Relaxed crystal structures

NbNiGe (Pnma), relaxed in PBEsol:
{"group": "Pnma", "cell": {"a": 6.246, "b": 3.749, "c": 7.137}, "sites": [["Nb", "4c", 0.0175, 0.25, 0.1781], ["Ni", "4c", 0.1589, 0.25, 0.5695], ["Ge", "4c", 0.2807, 0.25, 0.8844]]}

NbCoGe (Pnma), relaxed in PBEsol:
{"group": "Pnma", "cell": {"a": 6.271, "b": 3.714, "c": 7.078}, "sites": [["Nb", "4c", 0.0214, 0.25, 0.1842], ["Co", "4c", 0.1395, 0.25, 0.5621], ["Ge", "4c", 0.2688, 0.25, 0.8817]]}

Nb4VGe3 (I4/mcm), relaxed in r2SCAN:
{"group": "I4/mcm", "cell": {"a": 10.116, "c": 5.017}, "sites": [["Nb", "16k", 0.079, 0.2224, 0], ["V", "4b", 0, 0.5, 0.25], ["Ge", "4a", 0, 0, 0.25], ["Ge", "8h", 0.1582, 0.6582, 0]]}
